Relaxed structures from a DFT study of a neutral N atom on P's site in clean InP(001)-2×4 with mixed dimers

They can include metastable forms and reference structures, such as a clean host or a free molecule. Learned potentials proposed many of the starting structures, and made any amorphous part.

A slab (H24In82NP81), relaxed in r2SCAN+rVV10 with the first 56 atoms held:
188
Lattice="16.6476 0 0 0 16.6476 0 0 0 27.5" pbc="T T F"
H 0.994 0 6
H 3.168 0 6
H 7.33 0 6
H 9.317 0 6
H 11.492 0 6
H 15.654 0 6
H 3.168 4.162 6
H 5.155 4.162 6
H 7.33 4.162 6
H 11.492 4.162 6
H 13.479 4.162 6
H 15.654 4.162 6
H 0.994 8.324 6
H 3.168 8.324 6
H 7.33 8.324 6
H 9.317 8.324 6
H 11.492 8.324 6
H 15.654 8.324 6
H 3.168 12.486 6
H 5.155 12.486 6
H 7.33 12.486 6
H 11.492 12.486 6
H 13.479 12.486 6
H 15.654 12.486 6
P 2.081 0 6.929
P 6.243 0 6.929
P 10.405 0 6.929
P 14.567 0 6.929
P 2.081 4.162 6.929
P 6.243 4.162 6.929
P 10.405 4.162 6.929
P 14.567 4.162 6.929
P 2.081 8.324 6.929
P 6.243 8.324 6.929
P 10.405 8.324 6.929
P 14.567 8.324 6.929
P 2.081 12.486 6.929
P 6.243 12.486 6.929
P 10.405 12.486 6.929
P 14.567 12.486 6.929
In 2.081 2.081 8.4
In 6.243 2.081 8.4
In 10.405 2.081 8.4
In 14.567 2.081 8.4
In 2.081 6.243 8.4
In 6.243 6.243 8.4
In 10.405 6.243 8.4
In 14.567 6.243 8.4
In 2.081 10.405 8.4
In 6.243 10.405 8.4
In 10.405 10.405 8.4
In 14.567 10.405 8.4
In 2.081 14.567 8.4
In 6.243 14.567 8.4
In 10.405 14.567 8.4
In 14.567 14.567 8.4
P 4.174 2.042 9.874
P 12.514 2.043 9.875
P 0.021 2.098 9.87
P 8.344 2.109 9.87
P 0.02 6.215 9.867
P 8.344 6.213 9.868
P 4.177 6.28 9.878
P 12.512 6.279 9.879
P 0.021 10.431 9.871
P 4.174 10.369 9.876
P 8.344 10.436 9.87
P 12.514 10.37 9.877
P 0.02 14.544 9.867
P 8.344 14.54 9.868
P 4.177 14.604 9.877
P 12.512 14.604 9.878
In 8.369 -0.001 11.316
In 4.182 4.158 11.308
In 12.556 4.159 11.309
In 0.045 8.321 11.318
In 8.369 8.323 11.312
In 4.183 12.486 11.311
In 12.556 12.486 11.312
In 0.045 16.642 11.329
In 4.231 0.002 11.399
In 12.605 0.002 11.398
In 0.094 4.157 11.353
In 8.419 4.162 11.368
In 4.23 8.326 11.397
In 12.606 8.327 11.396
In 0.094 12.491 11.357
In 8.419 12.49 11.368
P 6.319 0.008 12.836
P 10.467 0.009 12.791
P 2.136 4.159 12.84
P 6.282 4.154 12.76
P 10.504 4.155 12.806
P 14.651 4.16 12.797
P 2.108 8.316 12.833
P 6.32 8.33 12.831
P 10.466 8.331 12.786
P 2.137 12.496 12.844
P 6.284 12.486 12.763
P 10.502 12.486 12.81
P 14.65 12.497 12.801
P 2.113 16.635 12.842
P 14.677 8.318 12.877
P 14.673 16.637 12.885
In 6.28 6.217 14.247
In 10.5 6.244 14.248
In 2.096 2.081 14.31
In 6.319 2.109 14.278
In 10.461 2.082 14.279
In 14.683 2.108 14.31
In 2.088 6.23 14.322
In 14.691 6.205 14.321
In 2.084 10.412 14.301
In 6.32 10.432 14.269
In 10.46 10.406 14.27
In 14.695 10.438 14.301
In 6.281 14.546 14.256
In 14.682 14.533 14.344
In 2.098 14.557 14.344
In 10.499 14.573 14.257
P 4.212 2.106 15.719
P 12.568 2.106 15.719
P 4.2 6.21 15.727
P 8.39 6.203 15.656
P 12.58 6.212 15.727
P 4.205 10.436 15.696
P 12.575 10.436 15.697
P 8.39 10.451 15.749
P 8.39 14.563 15.669
P 8.39 2.131 15.758
P 4.214 14.531 15.757
P 12.567 14.532 15.757
P 0.066 2.091 15.872
P 0.066 6.223 15.902
P 0.066 10.421 15.875
P 0.067 14.546 15.916
In 4.194 0.014 17.143
In 12.6 0.014 17.145
In 4.155 8.343 17.108
In 8.387 8.281 17.094
In 12.638 8.344 17.109
In 8.388 16.634 17.135
In 4.247 4.15 17.239
In 8.394 4.222 17.249
In 12.523 4.15 17.237
In 4.238 12.447 17.249
In 12.532 12.448 17.247
In 8.394 12.559 17.217
In 0.064 0.013 17.383
In 0.071 4.141 17.421
In 0.064 8.335 17.379
In 0.071 12.465 17.443
P 6.266 8.223 18.492
P 10.517 8.224 18.483
P 6.294 16.583 18.565
P 10.49 16.583 18.556
P 6.339 4.234 18.749
P 6.355 12.548 18.742
P 10.425 12.548 18.749
P 2.205 0.061 18.844
P 10.44 4.234 18.756
P 2.202 8.406 18.832
P 14.582 8.405 18.842
P 14.58 0.06 18.854
P 2.214 4.1 18.893
P 14.565 4.099 18.884
P 2.221 12.401 18.908
P 14.558 12.401 18.898
In 3.209 6.275 19.807
In 13.573 6.271 19.808
In 3.22 14.573 19.815
In 13.561 14.568 19.816
In 6.64 10.304 19.914
In 10.145 10.3 19.914
In 6.484 2.023 20.039
In 10.3 2.019 20.038
In 3.464 2.059 20.024
In 13.318 2.062 20.023
In 3.51 10.366 20.093
In 13.273 10.369 20.092
In 6.01 6.323 20.332
In 10.772 6.329 20.328
In 6.025 14.626 20.336
In 10.756 14.631 20.334
N 8.392 9.714 20.928
In 8.391 7.611 21.17
In 8.39 15.778 21.354
P 8.392 1.665 21.705

A slab (H24In82NP81), relaxed in r2SCAN+rVV10 with the first 56 atoms held:
188
Lattice="16.6476 0 0 0 16.6476 0 0 0 27.5" pbc="T T F"
H 0.994 0 6
H 3.168 0 6
H 7.33 0 6
H 9.317 0 6
H 11.492 0 6
H 15.654 0 6
H 3.168 4.162 6
H 5.155 4.162 6
H 7.33 4.162 6
H 11.492 4.162 6
H 13.479 4.162 6
H 15.654 4.162 6
H 0.994 8.324 6
H 3.168 8.324 6
H 7.33 8.324 6
H 9.317 8.324 6
H 11.492 8.324 6
H 15.654 8.324 6
H 3.168 12.486 6
H 5.155 12.486 6
H 7.33 12.486 6
H 11.492 12.486 6
H 13.479 12.486 6
H 15.654 12.486 6
P 2.081 0 6.929
P 6.243 0 6.929
P 10.405 0 6.929
P 14.567 0 6.929
P 2.081 4.162 6.929
P 6.243 4.162 6.929
P 10.405 4.162 6.929
P 14.567 4.162 6.929
P 2.081 8.324 6.929
P 6.243 8.324 6.929
P 10.405 8.324 6.929
P 14.567 8.324 6.929
P 2.081 12.486 6.929
P 6.243 12.486 6.929
P 10.405 12.486 6.929
P 14.567 12.486 6.929
In 2.081 2.081 8.4
In 6.243 2.081 8.4
In 10.405 2.081 8.4
In 14.567 2.081 8.4
In 2.081 6.243 8.4
In 6.243 6.243 8.4
In 10.405 6.243 8.4
In 14.567 6.243 8.4
In 2.081 10.405 8.4
In 6.243 10.405 8.4
In 10.405 10.405 8.4
In 14.567 10.405 8.4
In 2.081 14.567 8.4
In 6.243 14.567 8.4
In 10.405 14.567 8.4
In 14.567 14.567 8.4
P 4.173 2.047 9.873
P 0.023 2.115 9.874
P 8.346 2.112 9.866
P 12.513 2.052 9.879
P 0.021 6.218 9.869
P 8.344 6.214 9.865
P 4.176 6.281 9.875
P 12.511 6.28 9.878
P 0.021 10.427 9.872
P 4.174 10.368 9.873
P 8.344 10.434 9.867
P 12.513 10.368 9.877
P 0.021 14.53 9.871
P 8.346 14.535 9.865
P 4.175 14.602 9.874
P 12.512 14.595 9.88
In 8.374 -0.001 11.303
In 4.178 4.164 11.31
In 12.548 4.169 11.323
In 0.046 8.32 11.325
In 8.364 8.323 11.31
In 4.177 12.484 11.309
In 12.546 12.478 11.322
In 0.044 16.644 11.307
In 4.229 0.002 11.389
In 12.612 0 11.387
In 0.106 4.173 11.373
In 8.425 4.165 11.364
In 4.234 8.326 11.395
In 12.599 8.324 11.398
In 0.098 12.476 11.372
In 8.424 12.486 11.365
P 6.285 4.154 12.749
P 6.284 12.49 12.748
P 6.322 0.007 12.812
P 10.474 0.002 12.77
P 10.493 4.179 12.826
P 14.649 4.167 12.803
P 2.115 8.315 12.834
P 6.319 8.331 12.829
P 10.458 8.329 12.786
P 10.493 12.463 12.827
P 14.643 12.485 12.806
P 2.106 16.64 12.82
P 2.15 4.191 12.869
P 14.672 8.315 12.875
P 2.146 12.473 12.863
P 14.682 16.64 12.87
In 6.291 6.208 14.239
In 6.292 14.551 14.237
In 10.497 14.572 14.244
In 2.093 2.081 14.293
In 6.325 2.102 14.254
In 10.475 2.074 14.253
In 14.695 2.106 14.302
In 14.681 6.213 14.33
In 10.458 6.272 14.285
In 2.114 10.382 14.333
In 6.317 10.446 14.257
In 10.428 10.38 14.302
In 14.665 10.425 14.309
In 14.691 14.537 14.326
In 2.088 14.564 14.321
In 2.124 6.268 14.371
P 4.214 2.09 15.684
P 8.403 2.107 15.716
P 12.578 2.095 15.699
P 12.56 6.208 15.734
P 8.349 6.258 15.711
P 4.242 10.403 15.734
P 12.548 10.409 15.721
P 12.576 14.541 15.727
P 4.209 14.559 15.713
P 8.392 14.557 15.653
P 4.257 6.253 15.777
P 8.349 10.415 15.778
P 0.075 2.093 15.869
P 0.064 6.225 15.901
P 0.056 10.423 15.857
P 0.07 14.55 15.907
In 4.207 0.016 17.133
In 12.609 0.01 17.131
In 12.513 8.314 17.146
In 8.39 16.626 17.116
In 4.262 4.125 17.192
In 12.532 4.13 17.22
In 8.408 4.192 17.188
In 8.135 8.302 17.232
In 4.452 8.352 17.231
In 4.253 12.487 17.189
In 8.384 12.547 17.197
In 12.526 12.467 17.216
In 0.071 0.015 17.379
In 0.083 4.144 17.421
In 0.057 8.345 17.353
In 0.063 12.461 17.419
N 6.292 8.347 18.407
P 10.362 8.231 18.536
P 10.495 16.577 18.531
P 6.305 16.586 18.556
P 6.357 4.245 18.663
P 10.442 4.205 18.715
P 6.337 12.471 18.679
P 10.433 12.552 18.7
P 2.218 0.061 18.835
P 14.585 0.058 18.845
P 2.234 8.377 18.755
P 14.55 8.391 18.814
P 2.24 4.107 18.874
P 14.572 4.09 18.87
P 2.225 12.438 18.866
P 14.557 12.418 18.874
In 3.288 6.28 19.721
In 13.567 6.253 19.794
In 6.42 10.111 19.767
In 3.258 14.584 19.818
In 13.55 14.576 19.817
In 6.134 6.59 19.877
In 3.451 10.361 19.893
In 10.303 2.005 20.018
In 3.477 2.066 20.003
In 6.485 2.052 20.026
In 13.321 2.056 20.021
In 10.268 10.343 19.982
In 13.292 10.381 20.006
In 10.773 6.267 20.312
In 6.072 14.552 20.285
In 10.74 14.613 20.296
In 8.433 7.474 21.232
In 8.39 15.773 21.331
P 8.276 9.993 21.533
P 8.394 1.662 21.686

A slab (H24In82NP81), relaxed in r2SCAN+rVV10 with the first 56 atoms held:
188
Lattice="16.6476 0 0 0 16.6476 0 0 0 27.5" pbc="T T F"
H 0.994 0 6
H 3.168 0 6
H 7.33 0 6
H 9.317 0 6
H 11.492 0 6
H 15.654 0 6
H 3.168 4.162 6
H 5.155 4.162 6
H 7.33 4.162 6
H 11.492 4.162 6
H 13.479 4.162 6
H 15.654 4.162 6
H 0.994 8.324 6
H 3.168 8.324 6
H 7.33 8.324 6
H 9.317 8.324 6
H 11.492 8.324 6
H 15.654 8.324 6
H 3.168 12.486 6
H 5.155 12.486 6
H 7.33 12.486 6
H 11.492 12.486 6
H 13.479 12.486 6
H 15.654 12.486 6
P 2.081 0 6.929
P 6.243 0 6.929
P 10.405 0 6.929
P 14.567 0 6.929
P 2.081 4.162 6.929
P 6.243 4.162 6.929
P 10.405 4.162 6.929
P 14.567 4.162 6.929
P 2.081 8.324 6.929
P 6.243 8.324 6.929
P 10.405 8.324 6.929
P 14.567 8.324 6.929
P 2.081 12.486 6.929
P 6.243 12.486 6.929
P 10.405 12.486 6.929
P 14.567 12.486 6.929
In 2.081 2.081 8.4
In 6.243 2.081 8.4
In 10.405 2.081 8.4
In 14.567 2.081 8.4
In 2.081 6.243 8.4
In 6.243 6.243 8.4
In 10.405 6.243 8.4
In 14.567 6.243 8.4
In 2.081 10.405 8.4
In 6.243 10.405 8.4
In 10.405 10.405 8.4
In 14.567 10.405 8.4
In 2.081 14.567 8.4
In 6.243 14.567 8.4
In 10.405 14.567 8.4
In 14.567 14.567 8.4
P 4.174 2.042 9.874
P 12.513 2.046 9.878
P 0.021 2.103 9.872
P 8.345 2.109 9.867
P 0.021 6.218 9.869
P 8.345 6.216 9.866
P 4.176 6.281 9.875
P 12.512 6.281 9.878
P 0.022 10.423 9.873
P 4.173 10.368 9.874
P 8.345 10.435 9.866
P 12.513 10.366 9.879
P 0.022 14.545 9.871
P 8.345 14.538 9.865
P 4.175 14.602 9.875
P 12.511 14.607 9.879
In 0.05 0 11.332
In 4.188 4.161 11.305
In 12.553 4.163 11.312
In 0.053 8.317 11.331
In 8.374 8.325 11.31
In 4.179 12.484 11.308
In 12.561 12.486 11.309
In 8.373 16.645 11.31
In 12.595 0.005 11.403
In 0.097 4.162 11.358
In 8.417 4.164 11.363
In 4.226 8.326 11.396
In 12.595 8.322 11.405
In 0.092 12.486 11.355
In 8.422 12.488 11.363
In 4.228 16.646 11.395
P 10.457 0.018 12.802
P 2.144 4.163 12.841
P 6.285 4.158 12.755
P 10.499 4.162 12.806
P 14.649 4.17 12.796
P 6.321 8.341 12.819
P 10.456 8.319 12.803
P 2.133 12.489 12.842
P 6.284 12.482 12.751
P 10.507 12.487 12.801
P 14.651 12.491 12.806
P 6.32 16.642 12.82
P 2.118 0.001 12.85
P 2.119 8.3 12.854
P 14.674 8.327 12.876
P 14.671 16.634 12.878
In 6.295 6.234 14.232
In 6.29 14.537 14.247
In 2.12 2.099 14.325
In 6.32 2.094 14.251
In 10.439 2.1 14.29
In 14.679 2.109 14.293
In 10.466 6.23 14.278
In 14.687 6.219 14.319
In 2.089 10.406 14.305
In 6.322 10.437 14.265
In 10.468 10.411 14.265
In 14.685 10.436 14.317
In 14.681 14.533 14.34
In 2.085 14.557 14.332
In 10.491 14.57 14.253
In 2.12 6.21 14.354
P 4.247 2.125 15.73
P 12.565 2.105 15.699
P 8.355 6.194 15.7
P 12.571 6.236 15.722
P 4.211 10.436 15.699
P 12.566 10.442 15.718
P 8.397 10.467 15.733
P 4.207 14.522 15.726
P 8.389 14.53 15.67
P 12.565 14.533 15.745
P 0.064 2.082 15.849
P 8.358 2.152 15.762
P 4.252 6.181 15.756
P 0.068 6.229 15.892
P 0.069 10.416 15.882
P 0.063 14.549 15.918
In 4.211 -0.001 17.102
In 12.6 0.015 17.127
In 4.212 8.335 17.099
In 8.399 8.317 17.086
In 12.601 8.348 17.136
In 8.381 16.626 17.087
In 12.478 4.159 17.194
In 4.246 12.462 17.237
In 4.492 4.136 17.301
In 8.176 4.212 17.315
In 8.385 12.537 17.25
In 12.502 12.47 17.259
In 0.052 0.023 17.379
In 0.085 4.133 17.382
In 0.075 8.328 17.383
In 0.045 12.464 17.44
P 6.302 0.008 18.521
N 6.347 4.134 18.531
P 6.31 8.193 18.5
P 10.488 8.241 18.534
P 10.48 16.595 18.514
P 10.358 4.253 18.666
P 2.216 0.06 18.815
P 14.568 0.058 18.849
P 2.265 4.109 18.799
P 14.557 4.089 18.825
P 2.236 8.353 18.825
P 14.586 8.396 18.843
P 6.333 12.518 18.75
P 10.414 12.541 18.782
P 2.208 12.421 18.891
P 14.539 12.427 18.906
In 3.336 6.224 19.736
In 6.446 2.275 19.776
In 13.581 6.246 19.775
In 3.233 14.584 19.811
In 13.509 14.589 19.842
In 3.469 2.091 19.893
In 6.198 5.913 19.931
In 10.303 2.061 19.956
In 13.309 2.074 19.987
In 6.432 10.263 20.029
In 10.243 10.296 20.036
In 3.448 10.367 19.994
In 13.291 10.373 20.046
In 10.796 6.255 20.301
In 6.035 14.656 20.291
In 10.684 14.675 20.326
In 8.365 7.292 21.193
In 8.323 15.951 21.28
P 8.307 1.859 21.524
P 8.328 9.819 21.678

A slab (H24In82NP81), relaxed in r2SCAN+rVV10 with the first 56 atoms held:
188
Lattice="16.6476 0 0 0 16.6476 0 0 0 27.5" pbc="T T F"
H 0.994 0 6
H 3.168 0 6
H 7.33 0 6
H 9.317 0 6
H 11.492 0 6
H 15.654 0 6
H 3.168 4.162 6
H 5.155 4.162 6
H 7.33 4.162 6
H 11.492 4.162 6
H 13.479 4.162 6
H 15.654 4.162 6
H 0.994 8.324 6
H 3.168 8.324 6
H 7.33 8.324 6
H 9.317 8.324 6
H 11.492 8.324 6
H 15.654 8.324 6
H 3.168 12.486 6
H 5.155 12.486 6
H 7.33 12.486 6
H 11.492 12.486 6
H 13.479 12.486 6
H 15.654 12.486 6
P 2.081 0 6.929
P 6.243 0 6.929
P 10.405 0 6.929
P 14.567 0 6.929
P 2.081 4.162 6.929
P 6.243 4.162 6.929
P 10.405 4.162 6.929
P 14.567 4.162 6.929
P 2.081 8.324 6.929
P 6.243 8.324 6.929
P 10.405 8.324 6.929
P 14.567 8.324 6.929
P 2.081 12.486 6.929
P 6.243 12.486 6.929
P 10.405 12.486 6.929
P 14.567 12.486 6.929
In 2.081 2.081 8.4
In 6.243 2.081 8.4
In 10.405 2.081 8.4
In 14.567 2.081 8.4
In 2.081 6.243 8.4
In 6.243 6.243 8.4
In 10.405 6.243 8.4
In 14.567 6.243 8.4
In 2.081 10.405 8.4
In 6.243 10.405 8.4
In 10.405 10.405 8.4
In 14.567 10.405 8.4
In 2.081 14.567 8.4
In 6.243 14.567 8.4
In 10.405 14.567 8.4
In 14.567 14.567 8.4
P 4.175 2.042 9.873
P 12.514 2.05 9.879
P 0.018 2.103 9.866
P 8.344 2.11 9.871
P 0.02 6.215 9.865
P 8.345 6.214 9.87
P 4.177 6.28 9.876
P 12.513 6.28 9.881
P 0.02 10.431 9.868
P 4.175 10.369 9.874
P 8.345 10.436 9.871
P 12.515 10.37 9.879
P 0.018 14.54 9.863
P 8.344 14.537 9.87
P 4.177 14.604 9.875
P 12.513 14.597 9.883
In 8.359 -0.001 11.317
In 4.187 4.158 11.305
In 12.565 4.165 11.321
In 0.049 8.321 11.313
In 8.377 8.324 11.313
In 4.186 12.486 11.308
In 12.566 12.48 11.326
In 0.037 16.644 11.315
In 4.228 0.001 11.396
In 12.59 0.002 11.393
In 0.087 4.159 11.353
In 8.423 4.164 11.371
In 4.231 8.326 11.395
In 12.611 8.327 11.398
In 0.087 12.489 11.355
In 8.422 12.488 11.374
P 6.311 0.004 12.839
P 10.453 0.006 12.793
P 2.136 4.15 12.827
P 6.285 4.154 12.763
P 10.508 4.159 12.815
P 14.658 4.182 12.818
P 2.11 8.315 12.827
P 6.324 8.332 12.826
P 10.473 8.332 12.79
P 2.134 12.504 12.83
P 6.283 12.485 12.767
P 10.507 12.484 12.818
P 14.66 12.471 12.824
P 2.102 16.638 12.824
P 14.686 8.318 12.876
P 14.664 16.641 12.866
In 6.3 6.222 14.244
In 2.078 2.075 14.3
In 6.301 2.106 14.279
In 10.446 2.081 14.28
In 14.674 2.106 14.298
In 2.083 6.218 14.303
In 10.518 6.249 14.258
In 2.077 10.422 14.281
In 6.329 10.428 14.269
In 10.485 10.403 14.279
In 14.729 10.407 14.34
In 6.268 14.543 14.266
In 14.67 14.54 14.321
In 2.081 14.567 14.328
In 10.474 14.572 14.266
In 14.723 6.234 14.354
P 4.187 2.097 15.713
P 12.561 2.101 15.706
P 4.201 6.198 15.7
P 8.403 6.214 15.662
P 12.6 6.223 15.745
P 4.195 10.448 15.678
P 12.597 10.422 15.72
P 8.402 10.457 15.742
P 4.186 14.539 15.748
P 8.369 14.547 15.691
P 12.561 14.544 15.735
P 8.371 2.127 15.757
P 0.05 2.084 15.861
P 0.11 6.254 15.934
P 0.114 10.385 15.917
P 0.047 14.565 15.89
In 4.112 8.339 17.044
In 12.587 0.015 17.138
In 8.428 8.3 17.093
In 8.362 16.631 17.14
In 4.164 0.012 17.151
In 4.198 4.145 17.218
In 12.529 4.142 17.225
In 8.368 4.223 17.24
In 12.705 8.337 17.154
In 4.185 12.456 17.235
In 8.37 12.537 17.247
In 12.525 12.471 17.227
In 0.049 0.015 17.383
In 0.06 4.137 17.399
In 0.069 12.487 17.401
In 0.414 8.328 17.484
P 6.267 8.253 18.441
N 2.381 8.309 18.493
P 10.541 8.259 18.516
P 10.474 16.582 18.546
P 6.264 16.583 18.569
P 6.289 4.233 18.717
P 10.432 4.209 18.718
P 6.284 12.543 18.727
P 10.433 12.538 18.728
P 14.561 0.056 18.849
P 2.18 0.06 18.852
P 14.559 4.097 18.873
P 2.175 4.202 18.877
P 14.744 8.37 18.857
P 2.167 12.338 18.881
P 14.562 12.431 18.868
In 3.118 6.532 19.573
In 13.59 6.281 19.817
In 3.271 9.99 19.778
In 3.173 14.526 19.814
In 13.531 14.573 19.827
In 6.529 10.305 19.903
In 6.454 2.034 20.027
In 10.288 2.012 20.031
In 3.416 2.12 20.018
In 13.306 2.065 20.012
In 10.344 10.326 20.012
In 13.386 10.343 19.99
In 5.942 6.349 20.244
In 10.748 6.292 20.273
In 5.988 14.613 20.332
In 10.717 14.616 20.308
In 8.354 7.415 21.293
In 8.357 15.77 21.34
P 8.38 9.953 21.622
P 8.367 1.661 21.687

A slab (H24In82NP81), relaxed in r2SCAN+rVV10 with the first 56 atoms held:
188
Lattice="16.6476 0 0 0 16.6476 0 0 0 27.5" pbc="T T F"
H 0.994 0 6
H 3.168 0 6
H 7.33 0 6
H 9.317 0 6
H 11.492 0 6
H 15.654 0 6
H 3.168 4.162 6
H 5.155 4.162 6
H 7.33 4.162 6
H 11.492 4.162 6
H 13.479 4.162 6
H 15.654 4.162 6
H 0.994 8.324 6
H 3.168 8.324 6
H 7.33 8.324 6
H 9.317 8.324 6
H 11.492 8.324 6
H 15.654 8.324 6
H 3.168 12.486 6
H 5.155 12.486 6
H 7.33 12.486 6
H 11.492 12.486 6
H 13.479 12.486 6
H 15.654 12.486 6
P 2.081 0 6.929
P 6.243 0 6.929
P 10.405 0 6.929
P 14.567 0 6.929
P 2.081 4.162 6.929
P 6.243 4.162 6.929
P 10.405 4.162 6.929
P 14.567 4.162 6.929
P 2.081 8.324 6.929
P 6.243 8.324 6.929
P 10.405 8.324 6.929
P 14.567 8.324 6.929
P 2.081 12.486 6.929
P 6.243 12.486 6.929
P 10.405 12.486 6.929
P 14.567 12.486 6.929
In 2.081 2.081 8.4
In 6.243 2.081 8.4
In 10.405 2.081 8.4
In 14.567 2.081 8.4
In 2.081 6.243 8.4
In 6.243 6.243 8.4
In 10.405 6.243 8.4
In 14.567 6.243 8.4
In 2.081 10.405 8.4
In 6.243 10.405 8.4
In 10.405 10.405 8.4
In 14.567 10.405 8.4
In 2.081 14.567 8.4
In 6.243 14.567 8.4
In 10.405 14.567 8.4
In 14.567 14.567 8.4
P 4.175 2.043 9.874
P 12.515 2.044 9.879
P 0.02 2.103 9.868
P 8.345 2.109 9.87
P 0.02 6.217 9.865
P 8.345 6.215 9.869
P 4.177 6.28 9.876
P 12.513 6.278 9.881
P 0.019 10.432 9.867
P 4.175 10.372 9.873
P 8.344 10.437 9.871
P 12.514 10.366 9.879
P 0.018 14.537 9.864
P 8.344 14.537 9.87
P 4.177 14.601 9.875
P 12.513 14.608 9.883
In 4.182 4.16 11.308
In 12.563 4.159 11.316
In 0.038 8.325 11.312
In 8.373 8.325 11.314
In 4.18 12.485 11.312
In 12.542 12.485 11.311
In 0.037 16.639 11.314
In 8.373 16.645 11.317
In 4.234 -0.001 11.392
In 12.614 0.006 11.408
In 0.097 4.162 11.352
In 8.427 4.163 11.367
In 4.235 8.329 11.39
In 12.613 8.322 11.403
In 0.088 12.486 11.358
In 8.408 12.488 11.375
P 6.32 0.001 12.832
P 10.471 0.004 12.793
P 2.137 4.165 12.839
P 6.287 4.157 12.756
P 10.509 4.157 12.813
P 14.659 4.163 12.805
P 2.108 8.332 12.813
P 6.32 8.337 12.83
P 10.471 8.332 12.789
P 2.133 12.49 12.841
P 6.274 12.485 12.775
P 10.491 12.483 12.818
P 14.637 12.488 12.793
P 2.106 16.621 12.816
P 14.687 0.008 12.896
P 14.685 8.304 12.889
In 6.298 6.221 14.239
In 2.075 2.061 14.276
In 6.329 2.106 14.262
In 10.482 2.078 14.277
In 14.729 2.128 14.339
In 10.514 6.248 14.255
In 14.721 6.194 14.35
In 2.081 6.258 14.298
In 2.08 10.41 14.304
In 6.301 10.431 14.282
In 10.447 10.402 14.281
In 14.674 10.432 14.3
In 6.268 14.547 14.27
In 14.672 14.531 14.322
In 2.084 14.555 14.332
In 10.475 14.572 14.267
P 4.195 2.081 15.668
P 8.399 2.112 15.738
P 12.596 2.099 15.716
P 4.199 6.236 15.695
P 8.4 6.234 15.657
P 12.597 6.217 15.739
P 4.189 10.433 15.72
P 12.56 10.423 15.709
P 8.37 14.547 15.693
P 12.561 14.534 15.737
P 8.373 10.447 15.758
P 4.189 14.55 15.756
P 0.115 2.12 15.914
P 0.107 6.203 15.928
P 0.051 10.424 15.864
P 0.048 14.533 15.892
In 4.135 0.035 17.149
In 12.597 0.005 17.138
In 4.15 4.139 17.127
In 4.151 8.331 17.129
In 8.364 8.297 17.13
In 12.6 8.337 17.141
In 8.366 16.63 17.141
In 12.628 4.143 17.227
In 8.426 4.218 17.193
In 4.214 12.472 17.246
In 12.514 12.46 17.231
In 8.37 12.536 17.251
In 0.048 8.341 17.357
In 0.058 12.463 17.431
In 0.069 16.639 17.36
In 0.423 4.155 17.511
N 2.385 4.182 18.535
P 6.252 8.232 18.544
P 10.478 8.248 18.534
P 10.483 16.568 18.541
P 6.301 4.221 18.613
P 6.243 16.582 18.561
P 10.487 4.2 18.686
P 6.31 12.536 18.745
P 10.425 12.522 18.742
P 14.582 0.047 18.833
P 2.161 0.157 18.836
P 2.163 8.282 18.826
P 14.572 8.381 18.846
P 14.724 4.115 18.877
P 2.193 12.43 18.908
P 14.545 12.419 18.885
In 3.111 5.981 19.585
In 3.259 2.482 19.819
In 13.581 6.224 19.82
In 3.179 14.648 19.816
In 13.535 14.581 19.825
In 6.58 2.062 19.901
In 10.376 2.01 20.013
In 13.4 2.104 19.976
In 3.411 10.319 20.012
In 6.442 10.315 20.025
In 10.271 10.311 20.035
In 13.299 10.375 20.021
In 5.94 6.228 20.262
In 10.735 6.27 20.269
In 5.996 14.616 20.333
In 10.724 14.607 20.313
In 8.33 7.378 21.301
In 8.37 15.788 21.325
P 8.411 1.687 21.637
P 8.348 9.918 21.682
